Relaxed structures from a DFT study of B2H6 adsorbed on TiN(111), with a full layer of O in the places of the next N, and H on one O in three

They can include metastable forms and reference structures, such as a clean host or a free molecule. Learned potentials proposed many of the starting structures, and made any amorphous part.

A slab (B2H10N36O24Ti48), relaxed in r2SCAN+rVV10 with the first 48 atoms held:
120
Lattice="10.3475 0 0 -5.1737 8.9612 0 0 0 31" pbc="T T F"
O 1.725 0 5
O 6.898 0 5
O -0.862 1.494 5
O 4.311 1.494 5
O 1.725 2.987 5
O 6.898 2.987 5
O -0.862 4.481 5
O 4.311 4.481 5
O -3.449 5.974 5
O 1.725 5.974 5
O -0.862 7.468 5
O 4.311 7.468 5
Ti 3.449 0 5.95
Ti 8.623 0 5.95
Ti 0.862 1.494 5.95
Ti 6.036 1.494 5.95
Ti -1.725 2.987 5.95
Ti 3.449 2.987 5.95
Ti 0.862 4.481 5.95
Ti 6.036 4.481 5.95
Ti -1.725 5.974 5.95
Ti 3.449 5.974 5.95
Ti -4.311 7.468 5.95
Ti 0.862 7.468 5.95
N 0 0 7.17
N 5.174 0 7.17
N 2.587 1.494 7.17
N 7.761 1.494 7.17
N 0 2.987 7.17
N 5.174 2.987 7.17
N -2.587 4.481 7.17
N 2.587 4.481 7.17
N 0 5.974 7.17
N 5.174 5.974 7.17
N -2.587 7.468 7.17
N 2.587 7.468 7.17
Ti 1.725 0 8.389
Ti 6.898 0 8.389
Ti -0.862 1.494 8.389
Ti 4.311 1.494 8.389
Ti 1.725 2.987 8.389
Ti 6.898 2.987 8.389
Ti -0.862 4.481 8.389
Ti 4.311 4.481 8.389
Ti -3.449 5.974 8.389
Ti 1.725 5.974 8.389
Ti -0.862 7.468 8.389
Ti 4.311 7.468 8.389
N 0.861 1.498 9.615
N 6.034 1.498 9.616
N -1.721 2.988 9.616
N 3.454 2.988 9.616
N 0.86 4.478 9.613
N 6.034 4.477 9.614
N -1.726 5.978 9.616
N 3.447 5.978 9.616
N -4.307 7.468 9.616
N 0.867 7.468 9.616
N -1.726 8.957 9.613
N 3.447 8.958 9.613
Ti 5.173 -0.001 10.839
Ti 2.587 1.493 10.837
Ti 7.761 1.493 10.839
Ti 2.586 4.48 10.839
Ti 7.76 4.48 10.839
Ti 0 5.974 10.839
Ti 5.173 5.974 10.839
Ti 5.173 8.96 10.837
Ti 0.001 2.99 10.855
Ti 5.175 2.989 10.857
Ti -2.586 7.469 10.856
Ti 2.588 7.47 10.857
N -0.86 1.503 12.065
N 4.316 1.502 12.069
N 1.713 2.99 12.066
N 6.885 2.987 12.071
N -0.856 4.47 12.071
N 4.318 4.47 12.07
N -3.444 5.982 12.069
N 1.73 5.983 12.07
N -0.874 7.467 12.07
N 4.299 7.468 12.07
N -3.442 8.949 12.066
N 1.731 8.95 12.071
Ti 0.899 1.43 13.233
Ti 3.369 2.987 13.249
Ti 3.491 0.068 13.257
Ti 8.665 0.071 13.257
Ti 6.077 1.424 13.252
Ti 8.543 2.988 13.252
Ti 0.903 4.552 13.26
Ti 6.077 4.552 13.261
Ti -1.685 5.907 13.253
Ti 3.49 5.905 13.252
Ti 0.783 7.468 13.253
Ti 5.957 7.467 13.251
O 0.004 0.001 14.271
O 2.581 1.489 14.27
O 7.761 1.49 14.271
O 2.585 4.477 14.271
O 7.759 4.478 14.271
O -0.001 5.971 14.271
O 5.173 5.972 14.271
O -0.002 8.959 14.27
O 0 2.982 14.386
O 5.169 2.983 14.386
O -2.589 7.465 14.386
O 2.588 7.466 14.386
H -0.003 2.975 15.349
H 5.157 2.972 15.348
H 2.594 7.466 15.349
H -2.595 7.46 15.35
H 1.443 0.582 16.173
H 3.313 0.228 16.933
H -4.358 7.755 16.953
B 2.309 0.84 17.123
B -4.378 8.933 17.136
H -0.227 0.547 17.337
H 2.328 2.015 17.317
H 1.637 0.27 18.105

A slab (B2H10N36O24Ti48), relaxed in r2SCAN+rVV10 with the first 48 atoms held:
120
Lattice="10.3475 0 0 -5.1737 8.9612 0 0 0 31" pbc="T T F"
O 1.725 0 5
O 6.898 0 5
O -0.862 1.494 5
O 4.311 1.494 5
O 1.725 2.987 5
O 6.898 2.987 5
O -0.862 4.481 5
O 4.311 4.481 5
O -3.449 5.974 5
O 1.725 5.974 5
O -0.862 7.468 5
O 4.311 7.468 5
Ti 3.449 0 5.95
Ti 8.623 0 5.95
Ti 0.862 1.494 5.95
Ti 6.036 1.494 5.95
Ti -1.725 2.987 5.95
Ti 3.449 2.987 5.95
Ti 0.862 4.481 5.95
Ti 6.036 4.481 5.95
Ti -1.725 5.974 5.95
Ti 3.449 5.974 5.95
Ti -4.311 7.468 5.95
Ti 0.862 7.468 5.95
N 0 0 7.17
N 5.174 0 7.17
N 2.587 1.494 7.17
N 7.761 1.494 7.17
N 0 2.987 7.17
N 5.174 2.987 7.17
N -2.587 4.481 7.17
N 2.587 4.481 7.17
N 0 5.974 7.17
N 5.174 5.974 7.17
N -2.587 7.468 7.17
N 2.587 7.468 7.17
Ti 1.725 0 8.389
Ti 6.898 0 8.389
Ti -0.862 1.494 8.389
Ti 4.311 1.494 8.389
Ti 1.725 2.987 8.389
Ti 6.898 2.987 8.389
Ti -0.862 4.481 8.389
Ti 4.311 4.481 8.389
Ti -3.449 5.974 8.389
Ti 1.725 5.974 8.389
Ti -0.862 7.468 8.389
Ti 4.311 7.468 8.389
N 0.861 1.498 9.617
N 6.034 1.498 9.615
N -1.72 2.988 9.616
N 3.453 2.988 9.616
N 0.86 4.477 9.614
N 6.034 4.478 9.613
N -1.726 5.978 9.617
N 3.448 5.978 9.616
N -4.307 7.468 9.616
N 0.867 7.468 9.615
N -1.727 8.957 9.613
N 3.447 8.957 9.613
Ti 2.587 1.493 10.84
Ti 7.761 1.492 10.836
Ti 2.586 4.479 10.839
Ti 7.76 4.479 10.839
Ti 0 5.974 10.839
Ti 5.174 5.974 10.839
Ti -0.001 8.959 10.837
Ti 5.173 8.96 10.839
Ti 0.001 2.989 10.857
Ti 5.175 2.989 10.856
Ti -2.586 7.47 10.857
Ti 2.588 7.469 10.856
N -0.858 1.502 12.069
N 4.313 1.502 12.065
N 1.712 2.987 12.071
N 6.886 2.99 12.066
N -0.856 4.47 12.071
N 4.318 4.469 12.071
N -3.445 5.982 12.07
N 1.729 5.982 12.069
N -0.875 7.468 12.07
N 4.299 7.467 12.07
N -3.443 8.95 12.071
N 1.732 8.948 12.066
Ti 6.072 1.431 13.23
Ti 3.491 0.071 13.258
Ti 8.664 0.069 13.257
Ti 0.903 1.424 13.252
Ti 3.37 2.988 13.255
Ti 8.541 2.986 13.25
Ti 0.903 4.551 13.261
Ti 6.076 4.551 13.262
Ti -1.684 5.904 13.252
Ti 3.489 5.906 13.251
Ti 0.783 7.467 13.25
Ti 5.956 7.468 13.253
O 5.177 -0.001 14.27
O 2.586 1.49 14.27
O 7.755 1.487 14.269
O 2.585 4.478 14.272
O 7.759 4.476 14.27
O -0.001 5.972 14.271
O 5.172 5.971 14.271
O 5.17 8.958 14.271
O -0.005 2.983 14.386
O 5.174 2.98 14.385
O -2.586 7.466 14.386
O 2.584 7.467 14.389
H -0.018 2.973 15.349
H 5.179 2.96 15.349
H -2.58 7.467 15.349
H 2.586 7.451 15.352
H 6.433 0.832 16.179
H 4.579 1.154 16.999
H 7.058 2.611 16.991
B 5.593 0.545 17.143
B 7.097 1.43 17.139
H 8.13 0.859 17.293
H 0.415 8.326 17.301
H 6.288 1.089 18.124

A slab (B2H10N36O24Ti48), relaxed in r2SCAN+rVV10 with the first 48 atoms held:
120
Lattice="10.3475 0 0 -5.1737 8.9612 0 0 0 31" pbc="T T F"
O 1.725 0 5
O 6.898 0 5
O -0.862 1.494 5
O 4.311 1.494 5
O 1.725 2.987 5
O 6.898 2.987 5
O -0.862 4.481 5
O 4.311 4.481 5
O -3.449 5.974 5
O 1.725 5.974 5
O -0.862 7.468 5
O 4.311 7.468 5
Ti 3.449 0 5.95
Ti 8.623 0 5.95
Ti 0.862 1.494 5.95
Ti 6.036 1.494 5.95
Ti -1.725 2.987 5.95
Ti 3.449 2.987 5.95
Ti 0.862 4.481 5.95
Ti 6.036 4.481 5.95
Ti -1.725 5.974 5.95
Ti 3.449 5.974 5.95
Ti -4.311 7.468 5.95
Ti 0.862 7.468 5.95
N 0 0 7.17
N 5.174 0 7.17
N 2.587 1.494 7.17
N 7.761 1.494 7.17
N 0 2.987 7.17
N 5.174 2.987 7.17
N -2.587 4.481 7.17
N 2.587 4.481 7.17
N 0 5.974 7.17
N 5.174 5.974 7.17
N -2.587 7.468 7.17
N 2.587 7.468 7.17
Ti 1.725 0 8.389
Ti 6.898 0 8.389
Ti -0.862 1.494 8.389
Ti 4.311 1.494 8.389
Ti 1.725 2.987 8.389
Ti 6.898 2.987 8.389
Ti -0.862 4.481 8.389
Ti 4.311 4.481 8.389
Ti -3.449 5.974 8.389
Ti 1.725 5.974 8.389
Ti -0.862 7.468 8.389
Ti 4.311 7.468 8.389
N 0.861 1.498 9.616
N 6.034 1.498 9.616
N -1.72 2.988 9.616
N 3.453 2.988 9.616
N 0.86 4.477 9.614
N 6.034 4.477 9.613
N -1.726 5.978 9.616
N 3.447 5.978 9.616
N -4.307 7.468 9.615
N 0.866 7.468 9.616
N -1.726 8.958 9.613
N 3.447 8.958 9.613
Ti 5.173 0 10.839
Ti 10.346 0 10.837
Ti 2.586 1.492 10.839
Ti 7.76 1.493 10.839
Ti 2.587 4.48 10.839
Ti 7.76 4.48 10.839
Ti -0.001 5.973 10.839
Ti 5.173 5.973 10.837
Ti 0.001 2.989 10.857
Ti 5.175 2.99 10.857
Ti -2.586 7.47 10.855
Ti 2.588 7.47 10.856
N -0.858 1.502 12.069
N 4.316 1.502 12.07
N 1.711 2.987 12.07
N 6.885 2.987 12.07
N -0.856 4.469 12.071
N 4.318 4.47 12.07
N -3.443 5.981 12.065
N 1.728 5.982 12.069
N -0.875 7.468 12.07
N 4.297 7.468 12.067
N -3.441 8.952 12.066
N 1.73 8.951 12.07
Ti 0.903 1.423 13.25
Ti 5.962 7.468 13.234
Ti 3.49 0.07 13.26
Ti 8.661 0.07 13.258
Ti 6.076 1.425 13.253
Ti 3.368 2.987 13.252
Ti 8.542 2.988 13.252
Ti 0.903 4.551 13.261
Ti 6.076 4.552 13.257
Ti -1.684 5.905 13.252
Ti 3.487 5.905 13.25
Ti 0.783 7.468 13.252
O 2.584 1.49 14.271
O 7.759 1.49 14.27
O 2.585 4.478 14.27
O 7.758 4.479 14.271
O -0.002 5.971 14.271
O 5.173 5.977 14.272
O -0.003 8.959 14.271
O 5.173 8.953 14.271
O -0.002 2.981 14.386
O 5.172 2.987 14.386
O -2.592 7.465 14.386
O 2.585 7.465 14.384
H -0.005 2.965 15.348
H 5.168 2.992 15.349
H -2.595 7.46 15.349
H 2.583 7.457 15.349
H 4.923 7.478 16.179
H 3.647 6.053 16.918
H 3.669 8.93 16.907
B 4.678 6.612 17.132
B 4.691 8.357 17.125
H -4.651 8.953 17.349
H 5.673 6.002 17.361
H 4.5 7.489 18.1

A slab (B2H10N36O24Ti48), relaxed in rev-vdW-DF2 with the first 48 atoms held:
120
Lattice="10.362 0 0 -5.181 8.9737 0 0 0 31.0434" pbc="T T F"
O 1.727 0 5.007
O 6.908 0 5.007
O -0.863 1.496 5.007
O 4.317 1.496 5.007
O 1.727 2.991 5.007
O 6.908 2.991 5.007
O -0.863 4.487 5.007
O 4.317 4.487 5.007
O -3.454 5.982 5.007
O 1.727 5.982 5.007
O -0.863 7.479 5.007
O 4.317 7.479 5.007
Ti 3.454 0 5.958
Ti 8.635 0 5.958
Ti 0.863 1.496 5.958
Ti 6.045 1.496 5.958
Ti -1.727 2.991 5.958
Ti 3.454 2.991 5.958
Ti 0.863 4.487 5.958
Ti 6.045 4.487 5.958
Ti -1.727 5.982 5.958
Ti 3.454 5.982 5.958
Ti -4.317 7.479 5.958
Ti 0.863 7.479 5.958
N 0 0 7.18
N 5.181 0 7.18
N 2.591 1.496 7.18
N 7.772 1.496 7.18
N 0 2.991 7.18
N 5.181 2.991 7.18
N -2.591 4.487 7.18
N 2.591 4.487 7.18
N 0 5.982 7.18
N 5.181 5.982 7.18
N -2.591 7.479 7.18
N 2.591 7.479 7.18
Ti 1.727 0 8.401
Ti 6.908 0 8.401
Ti -0.863 1.496 8.401
Ti 4.317 1.496 8.401
Ti 1.727 2.991 8.401
Ti 6.908 2.991 8.401
Ti -0.863 4.487 8.401
Ti 4.317 4.487 8.401
Ti -3.454 5.982 8.401
Ti 1.727 5.982 8.401
Ti -0.863 7.479 8.401
Ti 4.317 7.479 8.401
N 0.862 1.5 9.628
N 6.043 1.5 9.629
N -1.723 2.993 9.629
N 3.459 2.993 9.629
N 0.862 4.484 9.627
N 6.042 4.484 9.628
N -1.728 5.986 9.629
N 3.452 5.987 9.63
N -4.313 7.478 9.629
N 0.868 7.479 9.63
N -1.729 8.97 9.627
N 3.451 8.97 9.627
Ti 5.181 0 10.853
Ti 2.591 1.495 10.851
Ti 7.771 1.496 10.853
Ti 0.001 2.994 10.87
Ti 5.182 2.994 10.872
Ti -2.591 4.487 10.854
Ti 2.59 4.486 10.855
Ti 0 5.982 10.854
Ti 5.181 5.983 10.854
Ti -2.589 7.479 10.871
Ti 2.592 7.481 10.872
Ti 5.181 8.972 10.851
N -0.862 1.505 12.078
N 4.323 1.505 12.082
N 1.715 2.995 12.081
N 6.895 2.992 12.085
N -0.857 4.477 12.085
N 4.324 4.476 12.086
N -3.449 5.991 12.084
N 1.732 5.991 12.085
N -0.875 7.478 12.084
N 4.306 7.478 12.085
N -3.447 8.961 12.079
N 1.733 8.963 12.085
Ti 0.901 1.434 13.248
Ti 3.495 0.068 13.271
Ti 8.677 0.071 13.273
Ti 6.085 1.427 13.269
Ti 3.373 2.99 13.268
Ti 8.556 2.992 13.269
Ti 0.903 4.557 13.28
Ti 6.085 4.558 13.277
Ti -1.688 5.915 13.27
Ti 3.494 5.913 13.27
Ti 0.784 7.479 13.27
Ti 5.966 7.478 13.269
O 0.003 0.004 14.296
O 2.583 1.487 14.295
O 7.772 1.493 14.297
O 2.589 4.482 14.298
O 7.77 4.484 14.297
O -0.001 5.981 14.298
O 5.18 5.982 14.298
O -0.003 8.972 14.296
O -0.002 2.984 14.409
O 5.177 2.987 14.411
O -2.59 7.478 14.411
O 2.591 7.478 14.411
H -0.017 2.954 15.384
H 5.17 2.977 15.384
H -2.57 7.485 15.386
H 2.594 7.481 15.384
H 1.268 0.661 16.271
B 2.132 0.602 17.264
B 0.388 0.713 17.251
H 2.795 1.595 17.287
H -0.124 1.8 17.255
H -2.537 8.489 17.265
H 4.906 8.693 17.258
H 1.254 0.652 18.252

A slab (B2H10N36O24Ti48), relaxed in vdW-DF2 with the first 48 atoms held:
120
Lattice="10.6041 0 0 -5.3021 9.1834 0 0 0 31.7688" pbc="T T F"
O 1.768 0 5.124
O 7.069 0 5.124
O -0.883 1.531 5.124
O 4.418 1.531 5.124
O 1.768 3.061 5.124
O 7.069 3.061 5.124
O -0.883 4.592 5.124
O 4.418 4.592 5.124
O -3.535 6.122 5.124
O 1.768 6.122 5.124
O -0.883 7.653 5.124
O 4.418 7.653 5.124
Ti 3.534 0 6.098
Ti 8.837 0 6.098
Ti 0.883 1.531 6.098
Ti 6.186 1.531 6.098
Ti -1.768 3.061 6.098
Ti 3.534 3.061 6.098
Ti 0.883 4.592 6.098
Ti 6.186 4.592 6.098
Ti -1.768 6.122 6.098
Ti 3.534 6.122 6.098
Ti -4.418 7.653 6.098
Ti 0.883 7.653 6.098
N 0 0 7.348
N 5.302 0 7.348
N 2.651 1.531 7.348
N 7.953 1.531 7.348
N 0 3.061 7.348
N 5.302 3.061 7.348
N -2.651 4.592 7.348
N 2.651 4.592 7.348
N 0 6.122 7.348
N 5.302 6.122 7.348
N -2.651 7.653 7.348
N 2.651 7.653 7.348
Ti 1.768 0 8.597
Ti 7.069 0 8.597
Ti -0.883 1.531 8.597
Ti 4.418 1.531 8.597
Ti 1.768 3.061 8.597
Ti 7.069 3.061 8.597
Ti -0.883 4.592 8.597
Ti 4.418 4.592 8.597
Ti -3.535 6.122 8.597
Ti 1.768 6.122 8.597
Ti -0.883 7.653 8.597
Ti 4.418 7.653 8.597
N 0.882 1.535 9.852
N 6.184 1.535 9.853
N -1.763 3.062 9.852
N 3.54 3.062 9.852
N 0.881 4.588 9.85
N 6.183 4.587 9.851
N -1.769 6.127 9.852
N 3.533 6.127 9.853
N -4.413 7.653 9.852
N 0.889 7.654 9.853
N -1.769 9.179 9.85
N 3.532 9.179 9.85
Ti 5.302 -0.001 11.098
Ti 2.651 1.53 11.096
Ti 7.953 1.53 11.099
Ti 0.001 3.065 11.13
Ti 5.303 3.064 11.131
Ti 2.65 4.59 11.099
Ti 7.953 4.59 11.098
Ti 0 6.122 11.098
Ti 5.301 6.122 11.098
Ti -2.649 7.656 11.131
Ti 2.653 7.656 11.131
Ti 5.302 9.181 11.096
N -0.882 1.538 12.362
N 4.422 1.537 12.365
N 1.757 3.064 12.363
N 7.058 3.061 12.367
N -0.878 4.582 12.366
N 4.424 4.582 12.367
N -3.531 6.128 12.364
N 1.771 6.129 12.366
N -0.894 7.653 12.366
N 4.407 7.653 12.366
N -3.528 9.173 12.363
N 1.773 9.174 12.367
Ti 3.582 0.081 13.588
Ti 8.885 0.082 13.587
Ti 0.928 1.457 13.562
Ti 6.233 1.451 13.581
Ti 3.441 3.061 13.581
Ti 8.745 3.063 13.582
Ti 0.93 4.675 13.589
Ti 6.233 4.674 13.59
Ti -1.721 6.045 13.579
Ti 3.582 6.042 13.581
Ti 0.792 7.654 13.582
Ti 6.095 7.652 13.578
O 0.002 0.001 14.605
O 2.644 1.525 14.607
O 7.954 1.528 14.606
O 2.649 4.588 14.606
O 7.951 4.59 14.606
O -0.001 6.12 14.606
O 5.301 6.12 14.606
O -0.003 9.181 14.607
O 0 3.058 14.724
O 5.299 3.058 14.725
O -2.651 7.649 14.724
O 2.652 7.652 14.725
H -0.002 3.059 15.695
H 5.291 3.051 15.695
H -2.646 7.632 15.695
H 2.655 7.651 15.695
H 1.325 0.518 16.681
H -4.554 7.892 17.434
H 3.193 0.259 17.466
B 2.165 0.822 17.639
B -4.629 9.06 17.621
H 10.235 0.408 17.801
H 2.126 1.99 17.83
H 1.495 0.213 18.597
